Relaxed structures: amorphous Si72Ca17Y11 oxide

A learned potential made each cell by melting and quenching, and DFT then relaxed it at 0 K.

A cell of the glass, with its volume free (Ca6O64Si26Y4), relaxed in r2SCAN+rVV10:
100
Lattice="11.3374 0 0 0 11.3374 0 0 0 11.3374" pbc="T T T"
O 9.341 3.893 0.045
O 7.094 5.373 0.109
Si 8.725 5.4 0.132
O 1.46 9.847 0.096
Si 8.788 2.357 0.329
Si 3.019 9.579 0.274
Y 5.632 6.973 0.421
Si 3.391 1.006 0.484
O 1.51 4.425 0.479
O 1.886 1.409 0.828
O 4.187 5.209 0.781
O 4.584 1.989 0.88
O 7.278 2.436 0.892
O 3.562 8.216 1.048
O 3.757 10.817 1.039
Ca 10.907 10.908 1.044
O 6.846 8.509 1.126
O 9.918 1.689 1.285
Si 2.715 4.946 1.387
O 9.198 6.096 1.518
Y 0.448 2.762 1.826
O 9.23 9.644 1.912
Si 7.777 9.107 2.25
O 2.279 6.323 2.297
Ca 6.053 1.282 2.393
Si 3.14 7.674 2.532
O 2.687 3.885 2.684
O 10.763 4.379 2.883
Si 9.897 5.729 2.932
O 6.884 10.296 3.051
O 4.559 7.273 3.247
O 2.375 8.839 3.336
O 11.31 10.889 3.321
O 10.882 6.863 3.513
O 8.036 8.059 3.512
O 4.527 2.099 3.698
O 4.947 4.719 3.732
O 0.799 2.067 3.827
Si 3.84 3.476 3.83
Ca 10.345 8.966 3.846
O 8.638 5.535 4.017
O 4.502 10.237 4.041
Ca 1.057 5.171 4.186
Si 0.716 0.562 4.329
Si 4.97 6.183 4.411
Si 6.04 10.396 4.433
Si 2.984 9.885 4.48
Si 7.942 6.867 4.608
O 2.197 11.25 4.604
O 6.437 0.591 4.879
O 6.412 6.556 4.992
O 3.006 3.82 5.237
O 3.863 6.188 5.611
O 6.393 9.427 5.671
O 11.328 0.485 5.826
O 8.801 7.445 5.841
O 2.971 9.015 5.826
O 8.819 1.026 5.927
O 0.072 4.834 6.147
Si 7.212 1.061 6.231
O 9.689 9.771 6.251
Si 3.557 4.792 6.442
O 1.168 7.195 6.539
Si 9.991 0.032 6.553
O 6.891 2.577 6.673
Ca 9.62 3.596 6.838
O 4.928 4.296 7.084
Si 2.104 8.444 7.079
Si 9.069 8.454 7.069
Si 0.867 5.728 7.192
Si 6.485 9.759 7.283
O 6.863 11.333 7.391
O 2.337 5.005 7.501
Si 5.754 3.071 7.789
O 7.71 8.879 7.831
O 1.272 9.603 7.769
O 4.689 1.823 7.933
O 8.945 5.326 7.854
O 9.911 0.228 8.137
O 3.166 7.743 8.095
O 5.137 9.455 8.06
O 10.008 7.777 8.171
O 2.013 1.689 8.465
O 10.626 2.731 8.69
O 0.148 5.74 8.67
Si 9.855 6.23 8.755
Si 3.49 1.945 9.036
Si 4.314 8.418 9.011
O 6.45 3.445 9.147
Si 10.136 1.348 9.34
Y 1.552 10.994 9.345
Ca 1.253 3.72 9.578
O 3.615 3.334 9.833
O 5.207 7.361 9.765
O 3.53 9.401 10.068
O 3.552 0.718 10.169
O 8.783 1.548 10.231
O 11.201 0.577 10.279
O 9.42 6.298 10.309
Y 5.593 3.595 11.08

A cell of the glass, with its volume free (Ca6O64Si26Y4), relaxed in r2SCAN+rVV10:
100
Lattice="11.0033 0 0 0 11.0033 0 0 0 11.0033" pbc="T T T"
O 1.045 3.692 0.282
O 5.051 5.362 0.322
O 2.53 5.888 0.417
O 4.538 7.904 0.477
O 10.436 9.453 0.451
O 1.76 8.662 0.576
O 7.943 7.427 0.865
Si 9.094 10.256 0.906
O 1.666 1.169 1.048
Ca 4.837 2.095 1.076
Si 1.258 5.139 1.063
O 9.204 0.811 1.165
O 0.012 6.101 1.206
Y 3.58 9.659 1.327
Y 8.238 2.786 1.353
O 5.288 0.096 2.146
O 8.857 9.436 2.337
Si 8.088 7.958 2.353
Ca 0.487 8.085 2.444
O 6.308 3.117 2.508
Si 1.744 1.4 2.649
O 1.646 4.768 2.627
O 2.971 2.534 2.743
O 9.124 4.26 2.805
O 2.747 8.169 2.945
O 4.321 4.754 3.114
O 6.71 8.217 3.121
O 2.422 10.968 3.125
O 0.385 1.81 3.344
O 9.04 6.957 3.25
Si 2.903 4.053 3.35
O 6.852 5.536 3.432
O 7.574 0.751 3.546
Si 5.843 4.274 3.507
Si 6.016 0.334 3.585
Si 8.463 5.452 3.699
O 0.369 9.909 4.255
Y 9.548 0.275 4.36
O 5.098 1.443 4.376
Ca 10.788 3.83 4.462
Si 3.187 7.881 4.456
Si 6.067 8.499 4.576
O 5.751 10.066 4.598
Si 1.867 10.393 4.611
O 4.75 7.597 4.68
O 2.466 4.023 4.898
O 5.801 3.829 5.101
O 2.393 6.628 5.076
O 8.778 5.186 5.249
O 2.758 9.225 5.289
O 2.15 0.691 5.53
O 10.041 2.051 5.628
Si 5.33 2.366 5.653
O 7.02 8.112 5.832
Si 2.138 5.27 5.93
O 8.823 10.07 5.999
O 0.571 5.217 6.177
O 3.935 2.473 6.459
O 6.452 1.793 6.675
Si 2.605 1.617 6.763
Si 8.136 8.88 6.777
Si 10.837 1.991 7.005
O 1.35 2.638 7.011
Y 7.631 5.742 7.085
O 5.557 6.243 7.215
O 3.036 5.27 7.273
O 8.943 7.582 7.29
O 0.193 0.436 7.371
Ca 10.917 6.709 7.682
O 2.945 0.731 8.098
Si 4.39 5.648 8.108
O 9.962 2.605 8.194
O 7.428 9.419 8.244
Si 6.644 2.031 8.264
O 7.511 3.443 8.329
O 9.435 5.17 8.422
Si 0.208 0.079 8.938
O 4.977 4.357 8.935
O 7.627 0.981 8.98
O 5.233 1.733 8.973
Si 9.066 3.69 8.958
Si 8.134 10.505 9.241
O 9.713 10.535 9.166
O 3.939 6.696 9.309
O 1.131 9.838 9.339
Si 3.821 1.094 9.419
O 7.085 5.786 9.708
O 0.565 1.408 9.801
O 10.999 7.487 9.751
O 3.034 2.353 10.201
Si 6.021 4.642 10.2
Ca 6.477 7.937 10.258
Si 0.608 8.771 10.477
O 4.04 0.004 10.563
O 9.179 3.682 10.556
Ca 9.362 6.086 10.688
Si 1.518 2.214 10.811
O 7.853 9.978 10.783
O 6.509 3.262 10.892
Si 3.936 6.498 10.949

A cell of the glass, with its volume free (Ca6O64Si26Y4), relaxed in r2SCAN+rVV10:
100
Lattice="11.3 0 0 0 11.3 0 0 0 11.3" pbc="T T T"
O 2.417 8.112 0.002
Si 3.516 1.455 0.232
O 2.746 0.033 0.436
Si 6.388 2.141 0.488
O 9.999 2.297 0.649
O 2.593 2.755 0.581
O 10.66 4.753 0.562
O 6.458 3.81 0.728
Si 0.434 5.97 0.749
O 7.436 1.057 0.953
O 4.933 1.619 0.996
O 5.407 9.62 1.063
O 1.83 5.211 1.245
Y 9.43 0.424 1.296
Ca 9.168 7.786 1.446
Si 10.373 3.502 1.577
Si 2.031 3.67 1.768
O 0.023 7.074 1.794
O 4.485 7.369 1.914
Si 2.306 10.834 1.928
Ca 6.058 5.787 1.961
O 8.073 9.898 2.025
O 0.715 10.241 1.985
O 0.544 3.156 2.287
Si 4.743 8.917 2.321
Ca 2.248 7.417 2.474
O 3.221 9.607 2.502
O 9.321 3.877 2.708
O 8.128 6.246 2.717
O 2.408 0.848 2.805
O 2.891 3.623 3.14
O 9.915 9.387 3.545
Si 0.156 9.916 3.521
Si 8.462 10.191 3.549
O 8.854 0.537 3.639
Si 8.529 4.992 3.646
O 5.349 8.874 3.86
O 7.076 4.229 3.995
O 2.907 6.103 4.099
O 1.069 8.701 4.111
Y 1.277 1.83 4.299
O 0.272 11.246 4.36
Si 2.662 4.628 4.498
O 7.486 9.878 4.763
O 10.525 2.278 4.993
O 9.355 5.217 4.987
Si 9.232 1.336 5.08
O 5.631 2.243 5.13
O 1.262 4.039 5.086
Si 6 9.427 5.245
Si 6.83 3.366 5.387
O 3.765 3.971 5.535
O 3.218 1.227 5.573
O 8.104 2.368 5.603
Si 1.328 8.79 5.733
O 5.06 10.665 5.757
Si 4.269 2.485 5.92
O 2.559 9.839 5.9
O 9.338 0.073 6.096
Y 10.724 4.215 6.237
O 1.594 7.31 6.218
Si 3.576 11.007 6.264
O 11.274 9.406 6.358
O 6.219 8.484 6.537
O 6.4 4.275 6.615
Si 10.536 10.71 6.947
O 0.309 0.613 7.226
O 4.259 2.521 7.564
Si 1.449 6.496 7.638
Y 4.66 5.157 7.727
O 2.546 5.355 7.739
O 11.259 5.823 7.693
O 3.469 0.051 7.841
Si 6.107 8.157 8.164
O 10.705 2.96 8.266
O 9.889 10.2 8.342
O 4.799 7.225 8.361
Si 3.355 1.526 8.523
Si 0.285 1.636 8.527
O 1.85 2.08 8.635
O 7.389 7.198 8.614
O 1.685 7.756 8.674
O 6.02 9.349 9.243
Ca 10.208 5.05 9.547
O 11.196 0.627 9.781
O 5.131 4.636 9.759
Si 10.509 10.415 9.82
O 7.789 4.899 9.878
O 3.961 1.484 9.987
Si 7.702 6.602 10.109
O 6.613 2.384 10.152
Si 1.27 7.993 10.213
O 0.258 9.266 10.247
Si 6.472 4.022 10.307
O 0.549 6.506 10.528
O 9.177 6.947 10.609
Ca 4.586 7.962 10.715
O 9.322 10.402 10.913
Ca 6.955 10.301 11.029
O 6.601 6.891 11.254

A cell of the glass, with its volume free (Ca6O64Si26Y4), relaxed in r2SCAN+rVV10:
100
Lattice="11.1433 0 0 0 11.1433 0 0 0 11.1433" pbc="T T T"
O 3.767 2.823 0.161
O 9.333 3.07 0.197
O 7.09 6.134 0.352
Si 0.59 6.339 0.431
O 5.628 9.273 0.44
O 6.572 3.309 0.601
Si 3.216 1.424 0.703
Si 10.728 3.741 0.686
Ca 8.816 7.41 0.783
Si 0.894 9.209 0.812
O 8.783 9.934 0.872
O 10.477 5.379 0.957
O 0.006 7.793 1.025
O 2.06 6.12 1.062
O 4.646 7.082 1.326
O 1.744 1.344 1.384
Y 5.293 4.905 1.464
O 2.341 9.062 1.519
O 6.716 0.515 1.81
Si 5.491 8.409 1.812
O 0.043 10.255 1.76
O 4.08 0.805 1.981
O 10.952 3.007 2.166
Si 9.625 10.258 2.206
O 7.015 8.037 2.395
Si 5.533 1.122 2.647
Si 1.143 2.237 2.595
Y 2.922 7.303 2.791
O 5.49 2.718 2.945
O 9.333 0.486 3.02
O 6.744 5.017 3.047
O 4.575 8.948 3.029
O 2.277 3.277 3.072
O 9.256 9.013 3.237
O 3.773 5.331 3.392
Ca 2.912 10.517 3.48
O 8.015 2.728 3.703
Si 6.654 3.609 3.729
Si 7.858 8.35 3.753
O 0.993 1.224 3.891
Si 2.667 4.445 4.111
O 5.422 0.415 4.175
Si 8.779 1.421 4.22
O 1.942 8.651 4.353
O 1.297 5.369 4.453
O 8.231 7.043 4.594
O 6.976 9.316 4.687
Si 6.508 10.77 5.126
O 7.79 0.588 5.21
O 9.987 1.887 5.177
O 5.972 3.612 5.209
Si 0.347 1.394 5.399
O 3.086 3.755 5.541
O 9.99 5.493 5.731
O 3.069 0.169 5.757
Si 0.43 5.711 5.816
Si 1.915 8.091 5.836
Si 8.614 6.329 5.987
O 3.116 7.03 6.029
O 0.533 7.293 6.205
O 0.465 11.127 6.196
Ca 4.615 1.857 6.381
O 1.09 2.436 6.361
O 7.575 5.218 6.456
Si 6.157 4.476 6.592
O 5.815 10.672 6.606
O 5.004 5.561 6.843
Si 1.965 10.807 6.788
Si 2.099 3.595 6.874
O 1.134 4.902 7.032
O 5.206 8.137 7.017
O 1.927 9.185 7.041
O 8.7 7.498 7.144
Si 4.182 6.871 7.28
O 5.987 3.284 7.62
Si 5.611 9.495 7.738
O 3.004 3.341 8.137
O 2.208 0.207 8.301
O 7.047 9.281 8.521
O 4.683 1.156 8.567
Si 7.971 7.865 8.584
O 3.463 6.903 8.702
Ca 0.174 8.132 8.789
O 4.419 9.833 8.841
O 6.883 6.701 8.893
Si 3.605 0.135 9.105
Y 5.354 2.912 9.634
O 7.587 4.25 9.656
O 9.109 8.065 9.677
Ca 2.451 4.791 9.88
O 0.729 6.394 9.976
O 7.384 1.629 10.089
Si 6.676 5.586 10.061
O 5.116 5.084 10.171
O 1.163 9.334 10.38
Ca 3.528 8.271 10.582
O 3.355 0.257 10.698
Si 7.841 3.042 10.793
O 0.836 3.626 10.887
Y 7.122 10.786 11.04
